Relaxed structures: P63/mmc WS2(0001) on R-3 SbI3(01-12)

14 cells of WS2(0001) on 2 of SbI3(01-12), with [5-4-10] along [01-1-1]; the film is strained by +2.4% and −2.9% in the plane and +0.8% along its normal. The learned potential PET-MAD placed the film on the substrate, for up to three pairs of terminations. DFT then relaxed up to 6 Å on each side of the interface, with the rest of the substrate held and the rest of the film rigid, and the same atoms of each slab alone.

The interface (48 I, 112 S, 16 Sb and 56 W atoms), relaxed in r2SCAN+rVV10:
232
Lattice="0 8.1366 0 -14.8629 0 0 0 0 60.48" pbc="T T F"
I -12.297 1.268 7.792
I -4.866 1.268 7.792
I -13.664 5.223 7.871
I -6.232 5.223 7.871
Sb -14.694 7.597 8.813
Sb -7.263 7.597 8.813
I -8.691 2.467 9.623
I -1.26 2.467 9.623
I -9.856 6.396 9.658
I -2.425 6.396 9.658
Sb -10.973 1.032 10.443
Sb -3.541 1.032 10.443
I -12.355 3.516 11.427
I -4.923 3.516 11.427
I -13.69 7.474 11.414
I -6.258 7.474 11.414
I -9.944 0.529 13.309
I -2.512 0.529 13.309
I -8.668 4.684 13.278
I -1.237 4.684 13.278
Sb -11.147 3.129 14.193
Sb -3.716 3.129 14.193
I -12.423 5.783 15.049
I -4.992 5.783 15.049
I -13.587 1.659 15.129
I -6.156 1.659 15.129
Sb -7.431 4.312 15.984
Sb 0 4.312 15.984
I -9.911 2.758 16.9
I -2.479 2.758 16.9
I -8.635 6.912 16.869
I -1.203 6.912 16.869
I -12.384 8.077 18.746
I -4.952 8.077 18.746
I -13.66 3.923 18.777
I -6.228 3.923 18.777
Sb -7.431 6.523 19.662
Sb 0 6.523 19.662
I -8.707 1.04 20.517
I -1.276 1.04 20.517
I -9.871 5.052 20.597
I -2.44 5.052 20.597
Sb -11.147 7.706 21.452
Sb -3.716 7.706 21.452
I -12.351 2.169 22.337
I -4.919 2.169 22.337
I -13.626 6.151 22.368
I -6.195 6.151 22.368
I -8.504 3.261 24.212
I -9.948 7.306 24.22
I -2.474 7.291 24.183
I -1.046 3.268 24.276
Sb -11.265 1.679 25.175
Sb -3.813 1.653 25.157
I -4.924 4.428 25.999
I -6.067 0.213 26.096
I -12.389 4.45 26.104
I -13.513 0.274 26.173
Sb -7.486 3.189 26.816
Sb -0.113 3.261 26.912
I -8.611 5.599 27.582
I -1.3 5.685 27.566
I -9.85 1.387 27.742
I -2.487 1.382 27.764
S -7.554 1.359 30.946
S -4.367 1.942 30.939
S -1.16 2.528 30.947
S -6.487 4.266 30.937
S -3.297 4.844 30.936
S -5.424 7.173 30.932
S -2.229 7.746 30.944
S -13.908 0.195 30.954
S -10.742 0.77 30.989
S -12.849 3.104 30.955
S -9.677 3.687 30.957
S -0.093 5.425 30.967
S -11.792 6.011 30.961
S -8.618 6.606 30.969
W -8.97 0.217 32.535
W -5.783 0.793 32.506
W -2.599 1.375 32.5
W -14.273 1.954 32.521
W -11.092 2.538 32.532
W -7.907 3.121 32.512
W -4.721 3.7 32.505
W -1.536 4.283 32.512
W -13.21 4.859 32.533
W -10.03 5.445 32.527
W -6.845 6.027 32.507
W -3.661 6.604 32.502
W -0.473 7.185 32.519
W -12.158 7.763 32.539
S -13.925 0.198 34.093
S -10.732 0.781 34.104
S -7.535 1.367 34.082
S -4.358 1.942 34.069
S -1.182 2.521 34.074
S -12.856 3.1 34.094
S -9.66 3.686 34.089
S -6.48 4.269 34.071
S -3.301 4.849 34.071
S -0.118 5.427 34.089
S -11.788 6.005 34.1
S -8.598 6.591 34.09
S -5.419 7.173 34.069
S -2.244 7.755 34.071
S -9.013 0.251 37.204
S -5.828 0.832 37.204
S -2.643 1.413 37.204
S -14.321 1.995 37.204
S -11.136 2.576 37.204
S -7.951 3.157 37.204
S -4.766 3.738 37.204
S -1.581 4.319 37.204
S -13.259 4.901 37.204
S -10.074 5.482 37.204
S -6.889 6.063 37.204
S -3.704 6.644 37.204
S -0.519 7.225 37.204
S -12.197 7.807 37.204
W -13.96 0.239 38.769
W -10.775 0.82 38.769
W -7.59 1.401 38.769
W -4.405 1.982 38.769
W -1.22 2.563 38.769
W -12.898 3.144 38.769
W -9.714 3.726 38.769
W -6.529 4.307 38.769
W -3.344 4.888 38.769
W -0.159 5.469 38.769
W -11.837 6.05 38.769
W -8.652 6.632 38.769
W -5.467 7.213 38.769
W -2.282 7.794 38.769
S -9.012 0.251 40.334
S -5.827 0.832 40.334
S -2.642 1.413 40.334
S -14.32 1.994 40.334
S -11.135 2.575 40.334
S -7.95 3.157 40.334
S -4.766 3.738 40.334
S -1.581 4.319 40.334
S -13.259 4.9 40.334
S -10.074 5.481 40.334
S -6.889 6.063 40.334
S -3.704 6.644 40.334
S -0.519 7.225 40.334
S -12.197 7.806 40.334
S -13.96 0.244 43.461
S -10.775 0.825 43.461
S -7.59 1.407 43.461
S -4.405 1.988 43.461
S -1.22 2.569 43.461
S -12.898 3.15 43.461
S -9.713 3.731 43.461
S -6.529 4.312 43.461
S -3.344 4.894 43.461
S -0.159 5.475 43.461
S -11.837 6.056 43.461
S -8.652 6.637 43.461
S -5.467 7.218 43.461
S -2.282 7.8 43.461
W -9.012 0.257 45.026
W -5.827 0.839 45.026
W -2.642 1.42 45.026
W -14.32 2.001 45.026
W -11.135 2.582 45.026
W -7.95 3.163 45.026
W -4.766 3.744 45.026
W -1.581 4.326 45.026
W -13.259 4.907 45.026
W -10.074 5.488 45.026
W -6.889 6.069 45.026
W -3.704 6.65 45.026
W -0.519 7.232 45.026
W -12.197 7.813 45.026
S -13.96 0.245 46.591
S -10.775 0.826 46.591
S -7.591 1.407 46.591
S -4.406 1.988 46.591
S -1.221 2.569 46.591
S -12.899 3.151 46.591
S -9.714 3.732 46.591
S -6.529 4.313 46.591
S -3.344 4.894 46.591
S -0.159 5.475 46.591
S -11.837 6.056 46.591
S -8.652 6.638 46.591
S -5.467 7.219 46.591
S -2.282 7.8 46.591
S -9.008 0.27 49.644
S -5.823 0.851 49.644
S -2.638 1.432 49.644
S -14.316 2.013 49.644
S -11.131 2.595 49.644
S -7.946 3.176 49.644
S -4.761 3.757 49.644
S -1.576 4.338 49.644
S -13.254 4.919 49.644
S -10.069 5.5 49.644
S -6.884 6.082 49.644
S -3.699 6.663 49.644
S -0.514 7.244 49.644
S -12.193 7.825 49.644
W -13.955 0.255 51.209
W -10.77 0.836 51.209
W -7.585 1.417 51.209
W -4.4 1.999 51.209
W -1.215 2.58 51.209
W -12.894 3.161 51.209
W -9.709 3.742 51.209
W -6.524 4.323 51.209
W -3.339 4.905 51.209
W -0.154 5.486 51.209
W -11.832 6.067 51.209
W -8.647 6.648 51.209
W -5.462 7.229 51.209
W -2.277 7.811 51.209
S -9.005 0.266 52.774
S -5.82 0.847 52.774
S -2.635 1.429 52.774
S -14.313 2.01 52.774
S -11.128 2.591 52.774
S -7.943 3.172 52.774
S -4.758 3.753 52.774
S -1.573 4.335 52.774
S -13.251 4.916 52.774
S -10.066 5.497 52.774
S -6.881 6.078 52.774
S -3.696 6.659 52.774
S -0.512 7.24 52.774
S -12.19 7.822 52.774

The strained slab of P63/mmc WS2(0001) alone (112 S and 56 W atoms), relaxed in r2SCAN+rVV10:
168
Lattice="0 8.1366 0 -14.8629 0 0 0 0 35.84" pbc="T T F"
S -13.915 0.197 7.044
S -10.73 0.778 7.044
S -7.545 1.359 7.044
S -4.36 1.941 7.045
S -1.175 2.522 7.044
S -12.853 3.103 7.045
S -9.668 3.684 7.044
S -6.483 4.265 7.044
S -3.298 4.847 7.044
S -0.113 5.428 7.044
S -11.791 6.009 7.044
S -8.607 6.59 7.044
S -5.421 7.171 7.045
S -2.236 7.753 7.044
W -8.966 0.207 8.609
W -5.781 0.789 8.609
W -2.597 1.37 8.609
W -14.274 1.951 8.609
W -11.089 2.532 8.61
W -7.905 3.114 8.609
W -4.72 3.695 8.61
W -1.535 4.276 8.609
W -13.213 4.857 8.609
W -10.028 5.438 8.609
W -6.843 6.019 8.609
W -3.658 6.601 8.609
W -0.473 7.182 8.609
W -12.151 7.763 8.609
S -13.914 0.195 10.175
S -10.729 0.775 10.175
S -7.544 1.357 10.174
S -4.359 1.938 10.174
S -1.174 2.519 10.174
S -12.852 3.1 10.174
S -9.667 3.681 10.175
S -6.482 4.263 10.174
S -3.297 4.844 10.174
S -0.112 5.425 10.174
S -11.79 6.006 10.175
S -8.606 6.587 10.174
S -5.421 7.168 10.174
S -2.236 7.75 10.175
S -8.959 0.212 13.226
S -5.774 0.793 13.226
S -2.589 1.374 13.226
S -14.267 1.955 13.226
S -11.082 2.536 13.226
S -7.898 3.117 13.226
S -4.713 3.699 13.226
S -1.528 4.28 13.226
S -13.206 4.861 13.226
S -10.021 5.442 13.226
S -6.836 6.023 13.226
S -3.651 6.605 13.226
S -0.466 7.186 13.226
S -12.144 7.767 13.226
W -13.907 0.199 14.791
W -10.722 0.78 14.791
W -7.537 1.361 14.791
W -4.352 1.942 14.791
W -1.167 2.524 14.791
W -12.845 3.105 14.791
W -9.66 3.686 14.791
W -6.475 4.267 14.791
W -3.29 4.848 14.791
W -0.105 5.43 14.791
W -11.784 6.011 14.791
W -8.598 6.592 14.791
W -5.414 7.173 14.791
W -2.229 7.754 14.791
S -8.959 0.211 16.356
S -5.774 0.792 16.356
S -2.589 1.374 16.356
S -14.267 1.955 16.356
S -11.082 2.536 16.356
S -7.897 3.117 16.356
S -4.712 3.698 16.356
S -1.527 4.279 16.356
S -13.205 4.861 16.356
S -10.021 5.442 16.356
S -6.836 6.023 16.356
S -3.651 6.604 16.356
S -0.466 7.185 16.356
S -12.144 7.767 16.356
S -13.907 0.204 19.483
S -10.722 0.786 19.483
S -7.537 1.367 19.483
S -4.352 1.948 19.483
S -1.167 2.529 19.483
S -12.845 3.11 19.483
S -9.66 3.692 19.483
S -6.475 4.273 19.483
S -3.29 4.854 19.483
S -0.105 5.435 19.483
S -11.783 6.016 19.483
S -8.598 6.598 19.483
S -5.413 7.179 19.483
S -2.229 7.76 19.483
W -8.959 0.218 21.048
W -5.774 0.799 21.048
W -2.589 1.38 21.048
W -14.267 1.961 21.048
W -11.082 2.542 21.048
W -7.897 3.124 21.048
W -4.712 3.705 21.048
W -1.527 4.286 21.048
W -13.205 4.867 21.048
W -10.02 5.448 21.048
W -6.836 6.03 21.048
W -3.651 6.611 21.048
W -0.466 7.192 21.048
W -12.144 7.773 21.048
S -13.907 0.205 22.613
S -10.722 0.786 22.613
S -7.537 1.367 22.613
S -4.352 1.949 22.613
S -1.168 2.53 22.613
S -12.846 3.111 22.613
S -9.661 3.692 22.613
S -6.476 4.273 22.613
S -3.291 4.855 22.613
S -0.106 5.436 22.613
S -11.784 6.017 22.613
S -8.599 6.598 22.613
S -5.414 7.179 22.613
S -2.229 7.76 22.613
S -8.954 0.23 25.667
S -5.769 0.811 25.667
S -2.584 1.393 25.667
S -14.262 1.974 25.667
S -11.078 2.555 25.667
S -7.893 3.136 25.667
S -4.708 3.717 25.667
S -1.523 4.298 25.667
S -13.201 4.88 25.667
S -10.016 5.461 25.667
S -6.831 6.042 25.667
S -3.646 6.623 25.667
S -0.461 7.205 25.667
S -12.139 7.786 25.667
W -13.902 0.215 27.232
W -10.717 0.797 27.232
W -7.532 1.378 27.232
W -4.347 1.959 27.232
W -1.162 2.54 27.232
W -12.84 3.121 27.232
W -9.655 3.703 27.232
W -6.47 4.284 27.232
W -3.285 4.865 27.232
W -0.101 5.446 27.232
W -11.778 6.027 27.232
W -8.594 6.609 27.232
W -5.409 7.19 27.232
W -2.224 7.771 27.232
S -8.951 0.227 28.796
S -5.766 0.808 28.796
S -2.582 1.389 28.796
S -14.26 1.97 28.796
S -11.075 2.551 28.796
S -7.89 3.132 28.796
S -4.705 3.714 28.796
S -1.52 4.295 28.796
S -13.198 4.876 28.796
S -10.013 5.457 28.796
S -6.828 6.038 28.796
S -3.643 6.62 28.796
S -0.458 7.201 28.796
S -12.136 7.782 28.796
